Relaxed surfaces of InSc3HfN5 (R3m)

Miller indices refer to the conventional cell with roughly a = 3.2 Å, c = 39.3 Å. A slab's termination, or an adsorbate's site, needn't be the most stable one. Unless it was free, the lattice is the bulk crystal's, which may come from another functional.

A (1 0 -1 10) slab (5 Hf, 5 In, 25 N and 15 Sc atoms), relaxed in r2SCAN with the first 10 atoms held:
50
Lattice="3.2107 0 0 0 16.0089 0 0 0 24.1502" pbc="T T F"
N 0 9.627 12.034
Sc 1.605 1.569 12.072
N 0 3.152 12.085
Sc 1.605 4.731 12.101
N 0 6.311 12.116
In 1.605 7.945 12.092
Sc 1.605 11.164 12.08
N 0 12.797 12.057
Hf 1.605 14.383 12.068
N 0 15.947 12.094
N 0 3.082 7.544
In 1.605 4.693 7.5
N 0 6.394 7.472
Sc 1.605 1.529 7.629
Sc 1.605 7.927 7.599
N 0 9.617 7.568
N 0 12.705 7.587
Sc 1.605 14.403 7.642
N 0 15.934 7.604
Hf 1.605 11.166 7.672
N 1.605 8.008 9.738
N 1.605 1.56 9.792
Sc 0 3.143 9.83
N 1.605 4.698 9.846
In 0 6.301 9.789
Sc 0 9.541 9.838
N 1.605 11.173 9.764
Hf 0 12.801 9.846
N 1.605 14.359 9.81
Sc 0 15.982 9.83
Sc 0 3.178 14.298
N 1.605 11.231 14.309
Sc 0 12.758 14.33
Hf 0 15.961 14.3
N 1.605 1.547 14.38
N 1.605 4.761 14.37
Sc 0 6.341 14.359
N 1.605 7.929 14.417
In 0 9.588 14.398
N 1.605 14.389 14.355
Hf 1.605 1.587 16.473
Sc 1.605 4.77 16.521
Sc 1.605 14.365 16.535
N 0 0.023 16.561
N 0 3.109 16.589
N 0 6.359 16.565
Sc 1.605 7.94 16.57
N 0 12.864 16.606
N 0 9.56 16.699
In 1.605 11.194 16.672

A (0001) slab (2 Hf, 2 In, 10 N and 6 Sc atoms), relaxed in r2SCAN with the first 6 atoms held:
20
Lattice="3.2107 0 0 0 5.5611 0 0 0 28.0529" pbc="T T F"
Hf 0 1.854 12.763
Hf 1.605 4.634 12.763
N 1.605 0.927 14.023
N 0 3.707 14.023
Sc 0 0 15.365
Sc 1.605 2.781 15.365
In 0 0.206 7.569
N 1.605 4.703 8.954
N 0 1.782 9.121
Sc 0 3.669 9.844
Sc 1.605 0.948 10.084
N 0 0.001 11.639
N 1.605 2.778 11.614
N 0 1.856 16.463
N 1.605 4.635 16.52
Sc 1.605 0.895 17.876
Sc 0 3.774 18.101
N 0 0.077 18.934
N 1.605 2.721 19.118
In 0 1.708 20.318

A (10-17) slab (10 Hf, 10 In, 50 N and 30 Sc atoms), relaxed in r2SCAN with the first 38 atoms held:
100
Lattice="6.4214 0 0 -1.6054 14.5764 0 0 0 27.4497" pbc="T T F"
Sc 1.605 10.74 11.469
Sc 4.816 10.74 11.469
N 0 12.302 11.728
N 3.211 12.302 11.728
Sc 1.605 13.859 11.989
Sc 4.816 13.859 11.989
N 1.605 0.841 12.249
N 4.816 0.841 12.249
In 0 2.459 12.48
In 3.211 2.459 12.48
N 1.605 4.13 12.685
N 4.816 4.13 12.685
Sc 0 5.641 12.968
Sc 3.211 5.641 12.968
N 1.605 7.257 13.2
N 4.816 7.257 13.2
Hf 0 8.822 13.457
Hf 3.211 8.822 13.457
N 1.605 10.364 13.726
N 4.816 10.364 13.726
Sc 0 11.978 13.959
Sc 3.211 11.978 13.959
N 1.605 13.539 14.218
N 4.816 13.539 14.218
Sc 1.605 0.521 14.479
Sc 4.816 0.521 14.479
N 0 2.079 14.739
N 3.211 2.079 14.739
In 1.605 3.697 14.97
In 4.816 3.697 14.97
N 0 5.368 15.174
N 3.211 5.368 15.174
Sc 1.605 6.879 15.458
Sc 4.816 6.879 15.458
N 0 8.495 15.69
N 3.211 8.495 15.69
Hf 1.605 10.06 15.947
Hf 4.816 10.06 15.947
In -0.001 0.327 6.898
N 1.533 1.889 7.713
N 4.884 1.889 7.713
Sc 3.209 3.038 7.967
Sc -0.003 3.191 8.059
N 1.601 4.955 8.317
N 4.82 4.955 8.316
Hf 0 6.337 8.623
Hf 3.21 6.31 8.615
N 1.606 7.904 8.816
N 4.815 7.903 8.817
Sc -0.001 9.549 9.067
Sc 3.211 9.543 9.065
N 1.605 11.006 9.291
N 4.816 11.003 9.299
Sc 0.002 12.62 9.549
Sc 3.208 12.618 9.549
In 1.622 1.091 9.765
In 4.796 1.09 9.765
N 1.605 14.044 9.791
N 4.815 14.072 9.771
N -0.002 2.932 10.223
N 3.21 2.89 10.177
Sc 1.61 4.299 10.491
Sc 4.809 4.3 10.491
N 3.21 6.047 10.688
N -0.001 6.057 10.693
Hf 1.606 7.623 11.016
Hf 4.815 7.622 11.015
N 0 9.134 11.222
N 3.211 9.133 11.221
N -0.001 11.61 16.257
N 3.211 11.612 16.258
Sc 1.606 13.269 16.417
Sc 4.816 13.268 16.418
N 1.605 0.165 16.699
N 4.816 0.173 16.701
Sc -0.004 1.838 16.981
Sc 3.215 1.838 16.981
N 1.605 3.305 17.211
N 4.816 3.341 17.253
N 1.605 6.703 17.638
N 4.816 6.729 17.637
In -0.014 5.025 17.68
In 3.225 5.026 17.68
Sc 0.001 8.1 17.904
Sc 3.21 8.102 17.904
N 1.606 9.788 18.126
N 4.816 9.784 18.136
Hf 0 11.327 18.337
Hf 3.21 11.334 18.338
N 1.604 12.744 18.639
N 4.817 12.745 18.639
Sc 0 14.484 18.859
Sc 3.211 14.513 18.87
N 0.004 1.28 19.088
N 3.207 1.28 19.088
Sc 1.605 2.97 19.394
Sc 4.816 3.117 19.475
N 0.07 4.306 19.746
N 3.141 4.307 19.746
In 1.605 5.851 20.505
